Relaxed surfaces of CoO2H (Pnma)

Miller indices refer to the conventional cell with roughly a = 8.8 Å, b = 2.8 Å, c = 4.9 Å. A slab's termination, or an adsorbate's site, needn't be the most stable one. Unless it was free, the lattice is the bulk crystal's, which may come from another functional.

A (100) slab (8 Co, 8 H and 16 O atoms), relaxed in r2SCAN+rVV10:
32
Lattice="2.8362 0 0 0 4.9302 0 0 0 31.2222" pbc="T T F"
H 2.127 0.485 7.052
O 2.127 0.412 8.012
O 0.709 2.851 8.022
Co 0.709 1.277 8.996
Co 2.127 3.637 8.963
O 2.127 2.057 9.938
O 0.709 4.513 9.929
H 0.709 4.507 10.956
H 2.127 2.049 11.425
O 2.127 2.053 12.453
O 0.709 4.523 12.453
Co 0.709 1.198 13.413
Co 2.127 3.728 13.401
O 2.127 0.403 14.36
O 0.709 2.873 14.362
H 0.709 2.877 15.399
H 2.127 0.412 15.823
O 2.127 0.408 16.86
O 0.709 2.868 16.862
Co 0.709 1.263 17.821
Co 2.127 3.663 17.809
O 2.127 2.058 18.77
O 0.709 4.518 18.769
H 0.709 4.514 19.797
H 2.127 2.042 20.266
O 2.127 2.048 21.294
O 0.709 4.522 21.284
Co 2.127 3.742 22.226
Co 0.709 1.172 22.26
O 2.127 0.386 23.2
O 0.709 2.877 23.21
H 0.709 2.95 24.171
